Relaxed surfaces of Al2SbAs (P-4m2)

Miller indices refer to the conventional cell with roughly a = 4.2 Å, c = 6.0 Å. A slab's termination, or an adsorbate's site, needn't be the most stable one. Unless it was free, the lattice is the bulk crystal's, which may come from another functional.

A (001) slab (12 Al, 6 As and 6 Sb atoms), relaxed in r2SCAN+rVV10 with the first 14 atoms held:
24
Lattice="5.907 0 0 0 5.907 0 0 0 32.0412" pbc="T T F"
Sb 0 0 11.467
Sb 2.954 2.954 11.467
Al 1.477 1.477 13.06
Al 4.43 4.43 13.06
As 2.954 0 14.427
As 0 2.954 14.427
Al 4.43 1.477 15.793
Al 1.477 4.43 15.793
Sb 0 0 17.387
Sb 2.954 2.954 17.387
Al 1.477 1.477 18.981
Al 4.43 4.43 18.981
As 2.954 0 20.347
As 0 2.954 20.347
As 2.805 0.148 8.388
As 0.148 2.805 8.388
Al 4.43 4.43 8.573
Al 4.43 1.477 9.835
Al 1.477 4.43 9.835
Al 4.43 1.477 21.75
Al 1.477 4.43 21.75
Al 1.477 1.477 23.145
Sb 3.22 3.22 23.437
Sb 5.641 5.641 23.437

A (311) slab (16 Al, 8 As and 8 Sb atoms), relaxed in r2SCAN+rVV10 with the first 12 atoms held:
32
Lattice="7.2455 0 0 -0.0218 11.0582 0 0 0 24.2463" pbc="T T F"
Al 1.106 6.377 10.313
As 6.031 5.527 10.66
Al 0.076 10.205 11.007
Sb 4.816 9.476 11.305
Al 5.943 3.217 11.603
As 3.623 2.367 11.95
Al 4.914 7.045 12.297
Sb 2.408 6.316 12.594
Al 3.535 0.057 12.892
As 1.193 10.265 13.239
Al 2.506 3.885 13.586
Sb 0 3.155 13.883
Sb 4.619 7.807 7.011
As 3.383 0.775 7.963
Al 6.535 9.193 8.045
Al 5.705 0.525 8.36
Sb 2.201 4.728 8.492
Al 4.458 5.94 8.805
Al 3.49 9.518 8.841
As 1.207 8.67 9.457
Al 2.621 2.383 9.655
Sb 0.086 1.653 10.045
Al 1.154 8.029 14.319
As 5.963 7.062 14.599
Al 0.304 0.697 14.898
Al 5.512 4.682 15.099
Sb 5.024 11.045 15.156
Al 4.31 8.596 15.61
As 3.353 4.014 15.935
Al 3.296 1.584 16.178
Sb 1.981 8.671 16.834
As 1.447 0.281 17.037

A (210) slab (28 Al, 14 As and 14 Sb atoms), relaxed in r2SCAN+rVV10:
56
Lattice="9.3398 0 0 0 11.8408 0 0 0 27.3558" pbc="T T F"
Sb 4.488 5.3 7.113
As 6.159 3.325 7.941
Al 8.596 8.097 8.044
As 6.412 9.009 8.007
Sb 9.233 0.277 8.579
Al 2.441 4.722 8.599
Al 1.087 9.827 8.671
Sb 0.015 5.714 8.849
Al 4.839 7.357 8.925
Al 4.783 2.031 9.393
Al 7.582 10.309 9.776
Al 7.371 4.254 9.931
As 2.865 8.707 9.933
As 2.693 2.924 10.194
Al 0.742 1.447 10.781
Al 0.922 7.382 10.843
Sb 5.609 11.805 10.778
Sb 5.668 5.95 10.986
Al 3.718 10.2 11.731
As 8.338 2.909 11.794
As 8.455 8.889 11.754
Al 3.795 4.354 11.945
Al 6.49 1.559 12.733
Sb 1.85 11.822 12.671
Sb 1.829 5.861 12.805
Al 6.615 7.551 12.801
As 4.663 8.865 13.607
As 4.676 2.944 13.749
Al 9.271 4.245 13.691
Al 0.069 10.166 13.664
Al 2.725 1.631 14.555
Al 2.85 7.479 14.623
Sb 7.511 11.781 14.551
Sb 7.489 5.902 14.685
Al 5.545 10.275 15.411
As 0.885 2.969 15.602
Al 5.622 4.28 15.624
As 1.002 8.83 15.561
Sb 3.671 0.03 16.37
Al 8.418 1.461 16.512
Sb 3.731 5.884 16.578
Al 8.598 7.368 16.575
As 6.646 8.844 17.162
As 6.475 2.786 17.423
Al 1.969 10.174 17.425
Al 1.757 4.388 17.58
Al 4.557 7.952 17.963
Al 4.501 1.436 18.431
Sb 9.325 11.634 18.506
Al 8.253 3.907 18.685
Sb 0.107 6.198 18.777
Al 6.899 10.642 18.757
Al 0.744 2.177 19.312
As 2.928 3.089 19.349
As 3.181 9.245 19.415
Sb 4.851 11.22 20.243

A (320) slab (18 Al, 9 As and 9 Sb atoms), relaxed in r2SCAN+rVV10 with the first 16 atoms held:
36
Lattice="5.9204 0 0 0 15.0601 0 0 0 26.4439" pbc="T T F"
Al 4.327 3.475 11.195
As 2.96 11.005 11.195
Al 1.594 6.372 11.774
Sb 0 13.902 11.774
As 2.96 1.738 12.353
Al 4.327 9.268 12.353
Sb 0 4.634 12.932
Al 1.594 12.164 12.932
Al 4.327 0 13.512
As 2.96 7.53 13.512
Al 1.594 2.896 14.091
Sb 0 10.426 14.091
Al 4.327 5.792 14.67
As 2.96 13.322 14.67
Sb 0 1.158 15.249
Al 1.594 8.688 15.249
Sb 5.595 11.432 8.05
As 3.023 14.648 8.913
Al 1.18 13.235 8.976
Sb 5.631 2.153 9.175
Al 1.317 3.913 9.972
Al 1.014 10.117 9.968
Al 4.223 12.757 9.986
As 3.122 5.359 10.09
Sb 5.735 7.902 10.449
Al 1.558 0.719 10.593
As 2.745 4.258 15.812
Al 4.349 11.636 15.893
Al 3.787 2.255 16.442
Al 1.55 14.305 16.443
Sb 0.236 6.666 16.567
Al 4.495 8.546 16.587
As 2.774 10.047 16.999
Al 4.64 14.58 17.478
Sb 0.137 12.519 17.86
As 2.737 0.774 18.032

A (211) slab (14 Al, 7 As and 7 Sb atoms), relaxed in r2SCAN+rVV10 with the first 12 atoms held:
28
Lattice="7.2455 0 0 -2.4297 8.0025 0 0 0 25.448" pbc="T T F"
Al 3.535 1.143 10.703
Al 2.506 5.032 10.771
As 1.215 0.359 11.182
Sb 0 4.36 11.182
Al -1.302 6.234 12.484
Al 0.098 2.121 12.553
Sb 4.838 1.449 12.964
As 3.623 5.45 12.964
Al 3.535 3.323 14.266
Al 2.506 7.212 14.334
As 1.215 2.539 14.745
Sb 0 6.54 14.745
Sb -0.244 2.227 7.214
As -1.47 6.182 7.56
Al 0.427 7.56 7.847
Al 2.223 2.095 7.902
Al -1.234 4.086 8.811
Al 0.125 0.106 8.86
Sb 2.494 7.262 9.413
As 3.671 3.299 9.489
Al 1.343 0.443 16.143
Al 0.138 4.348 16.156
As 3.782 7.7 16.452
Sb 4.802 3.615 16.678
Al 4.471 1.095 17.392
Al 3.158 5.558 17.385
As 1.003 5.265 18.35
Sb 0.101 7.837 18.573

A (310) slab (16 Al, 8 As and 8 Sb atoms), relaxed in r2SCAN+rVV10 with the first 14 atoms held:
32
Lattice="5.9204 0 0 0 13.2085 0 0 0 26.1677" pbc="T T F"
Al 4.327 5.944 11.103
Al 1.594 12.548 11.103
As 2.96 3.963 11.763
Sb 0 10.567 11.763
Al 4.327 1.981 12.423
Al 1.594 8.586 12.423
As 2.96 0 13.084
Sb 0 6.604 13.084
Al 1.594 4.623 13.744
Al 4.327 11.227 13.744
Sb 0 2.642 14.405
As 2.96 9.246 14.405
Al 1.594 0.66 15.065
Al 4.327 7.265 15.065
Sb 5.591 9.124 7.508
Al 1.205 10.64 8.82
Sb 5.637 5.136 8.867
Al 0.972 7.385 9.061
As 3.06 11.993 9.175
Al 4.226 9.886 9.738
Sb 5.747 1.161 10.251
Al 1.082 3.424 10.318
As 2.915 7.91 10.477
As 2.78 5.419 15.763
Sb 5.89 11.854 15.804
Al 3.894 3.306 15.921
Al 1.543 9.683 16.394
As 2.665 1.556 17.104
Al 3.743 12.647 17.148
Sb 0.113 7.581 17.226
Al 4.644 9.694 17.47
As 2.731 10.788 18.308
